Relaxed point defects in MgSnAsP (I212121)

Each is one defect in a periodic cell, named by the atoms that it adds and removes. Nearby atoms may have rearranged, and its site needn't be the most stable one. Unless it was free, the lattice is the bulk crystal's, which may come from another functional.

Sn in place of one Mg atom (As12Mg11P12Sn13), relaxed in r2SCAN:
48
Lattice="-2.9769 -9.0397 -5.8575 2.9769 -9.0397 5.8575 -11.9075 0 0" pbc="T T T"
P -7.418 -9.063 -5.836
Sn -3.113 -7.744 -4.821
Mg -8.914 -7.513 -4.485
Sn -11.714 -10.7 -4.438
Sn -5.961 -10.573 -4.433
As -1.613 -6.156 -3.054
As -13.408 -12.026 -2.983
As -7.484 -12.056 -2.932
As -10.327 -9.063 -2.95
As -7.469 -5.999 -2.939
As -4.473 -9.088 -2.846
Sn -11.913 -7.588 -1.506
Sn -11.939 -13.486 -1.431
Sn -5.944 -13.529 -1.448
Mg -2.919 -10.557 -1.352
Mg -8.885 -10.524 -1.352
Sn -5.96 -7.492 -1.415
Mg -2.987 -4.558 -1.432
Mg -8.92 -4.54 -1.36
P -10.109 -0.263 -0.103
P -7.42 -15.025 -0.03
P -1.628 -14.763 0.048
P -10.397 -12.074 -0.004
P -4.582 -11.945 -0.025
P -1.427 -9.026 0.005
P -7.483 -8.92 0.034
P -10.481 -6.063 -0.037
P -4.395 -6.112 0.01
P -7.28 -3.113 -0.027
P -1.49 -2.976 -0.037
Sn -8.964 -13.618 1.387
Mg -6.056 -10.488 1.41
Mg 0.06 -10.533 1.418
Sn -2.919 -7.581 1.449
Mg -5.879 -4.621 1.418
Mg -0.023 -4.514 1.37
Sn -3.108 -13.35 1.466
Sn -9.001 -7.489 1.454
As -7.439 -12.137 2.907
As -1.441 -12.016 2.938
As -4.468 -9.067 2.925
As 1.473 -9.018 3.004
As -7.461 -6.017 2.973
As -1.434 -6.029 2.955
Sn -8.872 -10.582 4.407
Sn -2.933 -10.542 4.444
Mg -5.897 -7.523 4.429
Mg 0.045 -7.473 4.559

Sn in place of one Mg atom (As12Mg11P12Sn13, charge -2), relaxed in r2SCAN:
48
Lattice="-2.9769 -9.0397 -5.8575 2.9769 -9.0397 5.8575 -11.9075 0 0" pbc="T T T"
Sn -5.67 -10.292 -4.538
Mg -8.954 -7.524 -4.506
Sn -11.872 -10.56 -4.389
Sn -3.454 -8.123 -4.228
As -7.39 -12.009 -3.13
As -13.444 -6.124 -3.144
As -1.51 -12.045 -2.893
As -10.375 -9.019 -2.899
As -7.453 -6.079 -2.899
As -5.151 -9.788 -1.807
Sn -5.979 -13.515 -1.53
Mg -8.769 -10.533 -1.455
Sn -11.917 -7.446 -1.471
Mg -2.92 -4.574 -1.518
Mg -8.941 -4.48 -1.452
Sn -11.865 -13.545 -1.37
Mg -2.79 -10.487 -1.255
Sn -5.976 -7.475 -1.262
P -1.449 -3.027 -0.153
P -7.427 -14.996 -0.056
P -1.423 -15.099 0.047
P -4.356 -12.198 -0.046
P -10.34 -12.033 -0.023
P -10.467 -5.951 -0.023
P -4.405 -5.978 0.019
P -7.465 -2.981 -0.027
P -10.443 -0.095 0.025
P -4.578 -0.071 -0.028
P -1.389 -8.901 0.076
P -7.618 -8.843 0.097
Mg -5.848 -10.415 1.008
Sn -2.969 -13.652 1.448
Sn -8.859 -13.519 1.444
Mg 0.061 -10.535 1.396
Mg -5.961 -4.502 1.382
Mg -0.049 -4.455 1.368
Sn -9.096 -7.451 1.513
Sn -2.978 -7.487 1.474
As -7.231 -11.924 2.755
As -1.479 -12.053 2.887
As -4.586 -9.03 2.865
As -7.447 -6.002 2.936
As -1.418 -6.011 2.945
As 1.413 -9.034 3.035
Sn -8.852 -10.609 4.331
Sn -3.034 -10.536 4.359
Mg -6.005 -7.51 4.504
Mg -0.057 -7.549 4.574

Sn in place of one Mg atom (As12Mg11P12Sn13, charge -4), loosely relaxed in r2SCAN:
48
Lattice="-2.9769 -9.0397 -5.8575 2.9769 -9.0397 5.8575 -11.9075 0 0" pbc="T T T"
Sn -2.52 -8.178 -4.809
Sn -12.086 -10.287 -4.485
Mg -8.86 -7.503 -4.541
Sn -6.01 -10.659 -4.423
As -4.457 -9.103 -2.971
As -10.272 -9.017 -3.013
As -13.42 -6.096 -3.013
As -7.541 -12.088 -2.874
As -1.511 -12.054 -2.926
As -7.551 -5.958 -2.878
Sn -11.77 -7.47 -1.545
Sn -5.982 -7.536 -1.464
Mg -3.068 -4.635 -1.465
Sn -12.027 -13.634 -1.389
Sn -5.901 -13.482 -1.42
Mg -9 -10.554 -1.352
Mg -2.932 -10.524 -1.397
Mg -8.922 -4.33 -1.312
P -1.346 -8.947 -0.18
P -7.392 -14.929 0.038
P -10.457 -12.157 -0.011
P -7.486 -8.988 0.009
P -4.417 -6.179 -0.006
P -10.409 -5.974 -0.014
P -1.682 -3.143 -0.015
P -4.417 -0.069 -0.023
P -4.535 -11.915 0.062
P -1.409 -15.15 0.229
P -7.373 -2.982 0.193
Mg -0.027 -10.538 1.296
Mg -5.867 -4.609 1.349
Sn -3.036 -13.537 1.398
Sn -8.992 -7.519 1.432
Mg -0.057 -4.484 1.403
Sn -8.901 -13.484 1.528
Mg -6.063 -10.469 1.55
Sn -2.89 -7.724 1.466
As -1.481 -12.037 2.9
As 1.354 -8.997 2.852
As -7.473 -5.983 2.899
As -1.425 -6 2.987
As -7.579 -11.884 3.118
As -4.62 -9.022 3.17
Sn -3.008 -10.616 4.496
Mg 0.064 -7.485 4.531
Mg -6.059 -7.253 4.604
Sn -9.123 -10.285 4.736
P -6.478 -9.662 4.727

Sn in place of one Mg atom (As12Mg11P12Sn13, charge -3, atomic moments summing to 0.5 μB), relaxed in r2SCAN:
48
Lattice="-2.9769 -9.0397 -5.8575 2.9769 -9.0397 5.8575 -11.9075 0 0" pbc="T T T"
Sn -11.902 -10.504 -4.46
Sn -5.654 -10.346 -4.527
Mg -8.955 -7.529 -4.488
Sn -3.359 -8.296 -4.113
As -13.423 -6.145 -3.175
As -7.37 -12.058 -3.135
As -1.529 -11.958 -2.974
As -10.366 -9.039 -2.906
As -7.507 -6.082 -2.828
As -5.307 -9.818 -1.725
Mg -2.918 -4.594 -1.571
Sn -5.947 -13.536 -1.512
Mg -8.666 -10.492 -1.46
Sn -11.907 -7.457 -1.488
Mg -2.876 -10.449 -1.356
Mg -8.975 -4.46 -1.409
Sn -12.002 -13.491 -1.269
Sn -6.012 -7.467 -1.193
P -1.451 -3.054 -0.209
P -7.419 -15.009 -0.06
P -10.264 -11.986 -0.065
P -4.308 -12.252 -0.017
P -1.414 -8.927 0.024
P -4.388 -5.966 0.024
P -10.506 -5.946 -0.009
P -7.458 -2.957 -0.039
P -4.578 -0.098 0.005
P -1.406 -15.321 0.24
P -7.634 -8.816 0.191
Mg -5.832 -10.436 1.017
Mg 0.079 -10.549 1.339
Sn -8.862 -13.497 1.409
Mg -5.987 -4.51 1.379
Mg -0.06 -4.418 1.367
Sn -2.962 -13.76 1.482
Sn -2.941 -7.489 1.462
Sn -9.13 -7.403 1.564
As -1.476 -12.069 2.84
As -7.233 -11.934 2.756
As -4.558 -9.021 2.855
As 1.36 -9.036 3.029
As -1.379 -6.024 2.96
As -7.523 -5.899 2.964
Sn -8.867 -10.597 4.297
Sn -3.006 -10.546 4.346
Mg -6.013 -7.441 4.412
Mg -0.054 -7.576 4.638
P -7.461 -9.069 5.769

Sn in place of one Mg atom (As12Mg11P12Sn13, charge -1, atomic moments summing to 0.5 μB), loosely relaxed in r2SCAN:
48
Lattice="-2.9769 -9.0397 -5.8575 2.9769 -9.0397 5.8575 -11.9075 0 0" pbc="T T T"
Mg -8.947 -7.515 -4.485
Sn -11.851 -10.557 -4.417
Sn -5.828 -10.413 -4.446
Sn -3.34 -8.006 -4.308
As -7.474 -12.071 -3.071
As -1.57 -6.107 -3.057
As -13.401 -12.05 -2.945
As -10.371 -9.024 -2.908
As -7.454 -6.049 -2.91
As -5.102 -9.773 -1.931
Sn -5.968 -13.517 -1.504
Sn -11.909 -7.483 -1.46
Sn -11.857 -13.523 -1.416
Mg -8.804 -10.527 -1.425
Mg -8.94 -4.482 -1.431
Mg -2.947 -4.53 -1.441
Mg -2.762 -10.526 -1.3
Sn -5.995 -7.474 -1.303
P -1.46 -2.962 -0.083
P -7.421 -15.004 -0.039
P -1.414 -15.038 0.027
P -4.368 -12.153 -0.045
P -10.36 -12.039 -0.02
P -10.466 -5.973 -0.028
P -4.412 -6.019 0.016
P -7.44 -2.972 -0.041
P -10.374 -0.067 -0.026
P -4.532 -0.038 -0.005
P -7.585 -8.863 0.091
P -1.4 -8.931 0.062
Mg -5.907 -10.473 1.101
Sn -8.911 -13.555 1.414
Mg 0.057 -10.536 1.399
Mg -5.982 -4.542 1.351
Mg -0.046 -4.472 1.363
Sn -2.962 -13.608 1.453
Sn -9.077 -7.46 1.498
Sn -2.967 -7.508 1.465
As -7.321 -11.988 2.8
As -1.452 -12.046 2.905
As -4.549 -9.048 2.862
As -7.445 -6.01 2.923
As -1.429 -6.013 2.945
As 1.405 -9.018 3.016
Sn -8.877 -10.565 4.349
Sn -2.994 -10.529 4.37
Mg -5.951 -7.497 4.451
Mg -0.028 -7.515 4.567

Sn in place of one Mg atom (As32Mg31P32Sn33, charge +1, atomic moments summing to 0.5 μB), relaxed in r2SCAN:
128
Lattice="-11.9075 0 11.715 11.9075 0 11.715 0 12.0529 11.715" pbc="T T T"
Sn 3.002 1.449 4.433
Mg -0.054 4.548 4.493
P -4.464 0.057 5.85
P 1.485 0.042 5.873
P -1.481 2.969 5.873
Sn 0.002 1.506 7.326
As 4.43 0.002 8.788
As -4.428 3.012 8.784
As 1.528 3.023 8.788
As -1.52 6.023 8.789
Sn -0.009 10.524 10.245
Mg -8.9 1.518 10.31
Mg -2.974 1.505 10.339
Mg 2.976 1.509 10.342
Mg 8.902 1.499 10.318
Sn -5.94 4.531 10.258
Sn 0.001 4.521 10.274
Sn 5.932 4.53 10.264
Mg -2.981 7.529 10.333
Mg 2.982 7.514 10.322
P -7.428 3.058 11.701
P -1.488 3.062 11.711
P 4.461 3.069 11.715
P -4.462 5.977 11.719
P 1.495 5.976 11.71
P -1.479 9.084 11.714
Mg -5.934 1.507 13.075
Mg 0.001 1.507 13.079
Mg 5.936 1.508 13.082
Mg 0.009 7.52 13.082
Sn -2.973 4.516 13.158
Sn 2.974 4.521 13.165
As -1.45 0.007 14.639
As 4.496 0.007 14.644
As -4.495 3.007 14.64
As 1.451 3.008 14.639
As 7.389 3.02 14.634
As -7.422 6.012 14.646
As -1.449 6.028 14.638
As 4.501 6.027 14.648
As -4.49 9.046 14.648
As 1.472 9.016 14.637
As -10.432 3.028 14.679
As -1.479 12.028 14.689
Sn -2.974 1.503 16.124
Sn 2.974 1.512 16.126
Sn -8.941 7.537 16.122
Sn -2.967 7.525 16.124
Sn 2.984 7.518 16.143
Sn 8.926 7.553 16.144
Sn 8.905 1.561 16.153
Mg -5.948 4.509 16.19
Mg 0.003 4.518 16.191
Mg 5.943 4.524 16.209
Mg 0.057 10.512 16.213
Mg 5.968 10.545 16.207
Mg -5.96 10.555 16.192
P -4.46 0.055 17.578
P 1.487 0.053 17.567
P -7.444 2.954 17.561
P -1.487 2.963 17.566
P 4.462 2.96 17.579
P -10.425 6.07 17.556
P -4.467 6.076 17.56
P 1.484 6.069 17.577
P 7.44 6.081 17.573
P -7.441 8.986 17.56
P -1.482 8.992 17.558
P 4.47 8.989 17.572
Mg -8.941 4.51 18.921
Mg -2.978 4.519 18.928
Mg 2.978 4.52 18.942
Mg -2.965 10.554 18.923
Sn -5.947 1.508 19.024
Sn 0 1.509 19.005
Sn 5.946 1.505 19.024
Mg 8.924 4.531 18.951
Sn -5.954 7.531 19.008
Sn 0.004 7.536 19.016
Sn 5.956 7.536 19.023
Mg 2.987 10.537 18.953
As -1.516 0.008 20.507
As -4.432 3.038 20.502
As 1.518 3.011 20.503
As -7.489 6.014 20.468
As -1.533 6.025 20.494
As 4.43 6.023 20.5
As -10.375 9.04 20.491
As -4.419 9.049 20.467
As 1.521 9.043 20.503
As 7.481 9.048 20.501
As -7.476 12.027 20.5
As -1.525 12.042 20.503
Sn 0.011 4.543 21.962
Mg 2.985 7.541 22.048
Mg -2.982 7.551 22.04
Sn -5.931 10.535 21.976
Sn 0.002 10.545 21.99
Sn 5.944 10.539 21.977
P -1.583 3.147 23.411
P -4.509 6.027 23.4
P 1.482 5.984 23.427
P -7.395 9.036 23.397
P -1.494 9.091 23.426
P 4.466 9.091 23.436
P -10.317 11.919 23.404
P -4.459 11.997 23.425
P 1.49 12.003 23.427
P 7.431 12.01 23.423
Sn -0.002 1.497 24.743
Sn 2.997 4.528 24.826
Mg -5.952 7.532 24.82
Mg -0.006 7.549 24.798
Mg 5.952 7.53 24.8
Sn 8.909 10.533 24.831
Sn -3.051 4.607 24.889
Sn -8.851 10.46 24.884
Sn -2.974 10.547 24.879
Sn 2.975 10.552 24.875
As -7.384 12.047 26.344
As -1.468 6.054 26.356
As -4.499 9.041 26.362
As 1.451 9.04 26.354
Mg -0.002 10.551 27.906
P -1.483 9 29.294
Mg 2.977 10.545 30.639
Sn -0.003 7.528 30.728
Mg -2.974 10.552 30.66
